Relaxed surfaces of HoInNi4 (P63mc)

Miller indices refer to the conventional cell with roughly a = 4.9 Å, c = 8.0 Å. A slab's termination, or an adsorbate's site, needn't be the most stable one. Unless it was free, the lattice is the bulk crystal's, which may come from another functional.

A (10-10) slab (4 Ho, 4 In and 16 Ni atoms), relaxed in RPBE:
24
Lattice="5.0427 0 0 0 8.2015 0 0 0 22.6185" pbc="T T F"
Ho 0 4.61 7.637
In 0 7.851 7.572
Ni 2.521 6.18 7.76
Ni 1.23 2.008 8.537
Ni 3.813 2.008 8.537
Ni 2.521 4.052 9.029
Ni 2.521 8.168 9.145
Ni 1.247 6.111 9.808
Ni 3.796 6.111 9.808
Ho 0 0.528 10.595
Ni 2.521 2.069 10.632
In 0 3.614 10.557
Ho 2.521 4.629 12.024
Ni 0 6.17 11.987
In 2.521 7.715 12.062
Ni 1.274 2.01 12.81
Ni 3.768 2.01 12.81
Ni 0 4.068 13.473
Ni 0 8.152 13.589
Ni 1.292 6.109 14.082
Ni 3.751 6.109 14.082
Ni 0 2.079 14.858
Ho 2.521 0.509 14.981
In 2.521 3.751 15.047

A (10-10) slab with N added as an adsorbate (4 Ho, 4 In, 1 N and 16 Ni atoms), relaxed in RPBE with the first 12 atoms held:
25
Lattice="5.0427 0 0 0 8.2015 0 0 0 22.6185" pbc="T T F"
In 0 7.851 6.322
Ho 0 4.61 6.387
Ni 2.521 6.18 6.51
Ni 1.23 2.008 7.287
Ni 3.813 2.008 7.287
Ni 2.521 4.052 7.779
Ni 2.521 8.168 7.895
Ni 1.247 6.111 8.558
Ni 3.796 6.111 8.558
Ho 0 0.528 9.345
In 0 3.614 9.307
Ni 2.521 2.069 9.382
Ho 2.521 4.652 10.748
Ni 0 6.241 10.725
In 2.521 7.765 10.921
Ni 1.277 2.028 11.551
Ni 3.761 2.024 11.555
Ni 5.04 4.093 12.079
Ni 5.041 8.099 12.457
Ni 1.293 6.043 12.816
Ni 3.745 6.045 12.814
Ni 5.039 2.225 13.633
In 2.518 3.727 13.737
Ho 2.526 0.467 13.946
N 0.055 0.541 14.196

A (10-10) slab with N added as an adsorbate (4 Ho, 4 In, 1 N and 16 Ni atoms), relaxed in RPBE with the first 12 atoms held:
25
Lattice="5.0427 0 0 0 8.2015 0 0 0 22.6185" pbc="T T F"
In 0 7.851 6.322
Ho 0 4.61 6.387
Ni 2.521 6.18 6.51
Ni 1.23 2.008 7.287
Ni 3.813 2.008 7.287
Ni 2.521 4.052 7.779
Ni 2.521 8.168 7.895
Ni 1.247 6.111 8.558
Ni 3.796 6.111 8.558
Ho 0 0.528 9.345
In 0 3.614 9.307
Ni 2.521 2.069 9.382
Ho 2.521 4.626 10.779
Ni 0 6.14 10.753
In 2.521 7.73 10.818
Ni 1.272 1.983 11.544
Ni 3.771 1.983 11.544
Ni 0 4.041 12.155
Ni 0 8.154 12.288
Ni 1.24 6.074 12.94
Ni 3.803 6.074 12.94
Ni 0 2.09 13.591
Ho 2.521 0.486 13.844
In 2.521 3.637 13.832
N 2.521 6.514 14.117
